Relaxed structures: Cmcm Sr3Sn2O7(100) on I-4 ZnIn2Se4(001)

2 cells of Sr3Sn2O7(100) on 2 of ZnIn2Se4(001), with [001] along [010]; the film is strained by −0.1% and −1.5% in the plane and +0.9% along its normal. The learned potential PET-MAD placed the film on the substrate, for up to three pairs of terminations. DFT then relaxed up to 6 Å on each side of the interface, with the rest of the substrate held and the rest of the film rigid, and the same atoms of each slab alone.

The interface (16 In, 56 O, 32 Se, 16 Sn, 24 Sr and 8 Zn atoms), relaxed in r2SCAN+rVV10:
152
Lattice="0 5.7044 0 -11.4088 0 0 0 0 56" pbc="T T F"
Se -6.979 1.73 7.078
Se -10.137 3.967 7.07
Se -1.123 1.814 7.26
Se -4.58 3.88 7.254
In -2.841 5.69 7.376
Zn -8.557 2.855 8.532
In -6.036 0.055 8.663
In -11.07 5.643 8.666
Zn -2.853 2.849 8.835
Se -4.12 1.234 10.174
Se -1.585 4.466 10.171
Se -9.683 1.389 10.252
Se -7.427 4.317 10.251
In -5.704 2.852 11.532
In 0 2.852 11.532
Se -7.207 1.229 12.901
Se -1.502 1.229 12.901
Se -9.907 4.476 12.901
Se -4.202 4.476 12.901
Zn -5.704 0 14.419
Zn 0 0 14.419
In -8.557 2.852 14.419
In -2.852 2.852 14.419
Se -10.18 1.502 15.937
Se -4.476 1.502 15.937
Se -6.933 4.202 15.937
Se -1.229 4.202 15.937
In -8.557 0 17.306
In -2.852 0 17.306
Se -7.054 1.624 18.675
Se -1.35 1.624 18.675
Se -10.059 4.081 18.675
Se -4.354 4.081 18.675
In -5.704 0 20.193
In 0 0 20.193
Zn -8.557 2.852 20.193
Zn -2.852 2.852 20.193
Se -9.785 1.35 21.711
Se -4.081 1.35 21.711
Se -7.328 4.354 21.711
Se -1.624 4.354 21.711
In -5.704 2.852 23.08
In 0 2.852 23.08
Se -1.636 1.294 24.346
Se -7.171 1.118 24.398
Se -9.891 4.446 24.427
Se -4.268 4.356 24.657
Zn -0.177 0.024 25.733
In -8.537 2.69 25.857
Zn -5.719 0.066 26.102
In -2.852 2.732 26.203
Se -10.34 1.541 27.381
Se -7.339 4.271 27.514
Se -1.119 4.38 27.505
Se -4.212 1.119 27.621
In -9.868 4.814 28.258
O -9.838 4.678 30.295
O -7.633 1.801 30.514
O -2.117 1.775 30.517
Sr -1.999 4.951 30.533
Sr -10.13 2.022 30.635
Sr -4.578 2.1 30.576
O -4.452 4.652 30.553
Sr -7.199 4.968 30.636
O -0.5 3.575 32.111
O -0.02 0.704 32.226
O -5.738 0.739 32.368
O -6.275 3.592 32.434
Sn -7.421 1.912 32.511
Sn -1.718 1.908 32.472
Sn -10.299 4.75 32.498
Sn -4.572 4.76 32.568
O -8.643 0.215 32.705
O -9.134 3.084 32.711
O -2.91 0.24 32.82
O -3.349 3.125 32.821
Sr -4.583 1.801 34.544
O -7.144 1.894 34.542
O -1.33 1.958 34.511
O -10.646 4.764 34.525
Sr -10.255 1.788 34.555
Sr -1.75 4.633 34.557
Sr -7.449 4.667 34.552
O -4.944 4.786 34.573
O -8.865 0.436 36.276
O -3.16 0.436 36.276
O -8.861 3.289 36.28
O -3.157 3.289 36.28
Sn -7.434 1.862 36.572
Sn -1.73 1.862 36.572
Sn -10.293 4.712 36.573
Sn -4.588 4.712 36.573
O -6.013 0.433 36.812
O -0.308 0.433 36.812
O -6.01 3.285 36.819
O -0.305 3.285 36.819
Sr -10.248 1.858 38.418
Sr -4.543 1.858 38.418
Sr -7.479 4.714 38.417
Sr -1.774 4.714 38.417
O -7.725 1.854 38.614
O -2.021 1.854 38.614
O -10 4.72 38.615
O -4.296 4.72 38.615
O -10.581 1.859 40.818
O -4.876 1.859 40.818
O -7.146 4.715 40.817
O -1.442 4.715 40.817
Sr -7.393 1.858 41.014
Sr -1.689 1.858 41.014
Sr -10.333 4.718 41.014
Sr -4.628 4.718 41.014
O -8.861 0.438 42.617
O -3.157 0.438 42.617
O -8.866 3.289 42.612
O -3.161 3.289 42.612
Sn -10.285 1.863 42.859
Sn -4.581 1.863 42.859
Sn -7.442 4.712 42.859
Sn -1.737 4.712 42.859
O -6.009 0.433 43.153
O -0.304 0.433 43.153
O -6.013 3.285 43.153
O -0.309 3.285 43.153
O -9.909 1.867 44.885
Sr -7.409 1.861 44.875
O -4.205 1.867 44.885
Sr -1.705 1.861 44.875
Sr -10.316 4.715 44.874
O -7.817 4.703 44.884
Sr -4.612 4.715 44.874
O -2.113 4.703 44.884
O -6.014 0.437 46.594
O -0.31 0.437 46.594
O -6.005 3.288 46.607
O -0.301 3.288 46.607
Sn -10.282 1.86 46.914
Sn -4.578 1.86 46.914
Sn -7.443 4.709 46.914
Sn -1.738 4.709 46.914
O -8.865 0.428 47.152
O -3.161 0.428 47.152
O -8.859 3.281 47.175
O -3.155 3.281 47.175
Sr -7.353 1.849 48.72
Sr -1.648 1.849 48.72
Sr -10.367 4.723 48.718
Sr -4.662 4.723 48.718
O -10.601 1.839 48.925
O -4.896 1.839 48.925
O -7.124 4.725 48.926
O -1.419 4.725 48.926

The strained slab of Cmcm Sr3Sn2O7(100) alone (56 O, 16 Sn and 24 Sr atoms), relaxed in r2SCAN+rVV10:
96
Lattice="0 5.7044 0 -11.4088 0 0 0 0 32" pbc="T T F"
O -7.706 1.806 6.782
O -2.01 1.804 6.78
O -10.012 4.659 6.78
O -4.317 4.66 6.78
Sr -10.195 2.07 6.95
Sr -4.499 2.072 6.95
Sr -7.516 4.929 6.952
Sr -1.823 4.923 6.951
O -5.742 0.739 8.613
O -0.037 0.739 8.611
O -6.28 3.592 8.612
O -0.576 3.593 8.607
Sn -7.428 1.906 8.802
Sn -1.722 1.905 8.799
Sn -10.297 4.756 8.799
Sn -4.594 4.756 8.801
O -8.611 0.22 9.059
O -2.906 0.22 9.06
O -9.116 3.069 9.058
O -3.411 3.071 9.056
O -7.085 1.928 10.834
O -1.382 1.933 10.833
O -10.64 4.777 10.834
O -4.934 4.775 10.835
Sr -10.281 1.787 10.854
Sr -4.574 1.788 10.853
Sr -7.444 4.648 10.856
Sr -1.74 4.641 10.854
O -8.864 0.437 12.57
O -3.16 0.437 12.57
O -8.861 3.29 12.574
O -3.157 3.29 12.574
Sn -7.434 1.863 12.866
Sn -1.729 1.863 12.866
Sn -10.292 4.712 12.867
Sn -4.588 4.712 12.867
O -6.012 0.434 13.106
O -0.308 0.434 13.106
O -6.009 3.285 13.114
O -0.305 3.285 13.114
Sr -10.247 1.858 14.712
Sr -4.543 1.858 14.712
Sr -7.478 4.715 14.711
Sr -1.774 4.715 14.711
O -7.725 1.855 14.908
O -2.02 1.855 14.908
O -10 4.721 14.909
O -4.295 4.721 14.909
O -10.58 1.86 17.112
O -4.876 1.86 17.112
O -7.146 4.716 17.111
O -1.442 4.716 17.111
Sr -7.393 1.859 17.309
Sr -1.689 1.859 17.309
Sr -10.332 4.718 17.308
Sr -4.628 4.718 17.308
O -8.861 0.439 18.911
O -3.156 0.439 18.911
O -8.866 3.29 18.906
O -3.161 3.29 18.906
Sn -10.285 1.864 19.153
Sn -4.58 1.864 19.153
Sn -7.441 4.713 19.153
Sn -1.737 4.713 19.153
O -6.008 0.434 19.448
O -0.304 0.434 19.448
O -6.013 3.286 19.447
O -0.309 3.286 19.447
O -9.909 1.868 21.18
Sr -7.409 1.862 21.17
O -4.204 1.868 21.18
Sr -1.704 1.862 21.17
Sr -10.316 4.716 21.168
O -7.817 4.704 21.178
Sr -4.611 4.716 21.168
O -2.113 4.704 21.178
O -6.014 0.438 22.888
O -0.31 0.438 22.888
O -6.005 3.289 22.901
O -0.301 3.289 22.901
Sn -10.282 1.861 23.208
Sn -4.577 1.861 23.208
Sn -7.443 4.71 23.209
Sn -1.738 4.71 23.209
O -8.865 0.429 23.446
O -3.16 0.429 23.446
O -8.859 3.282 23.469
O -3.154 3.282 23.469
Sr -7.352 1.85 25.014
Sr -1.648 1.85 25.014
Sr -10.366 4.724 25.013
Sr -4.662 4.724 25.013
O -10.6 1.84 25.219
O -4.896 1.84 25.219
O -7.123 4.726 25.22
O -1.419 4.726 25.22
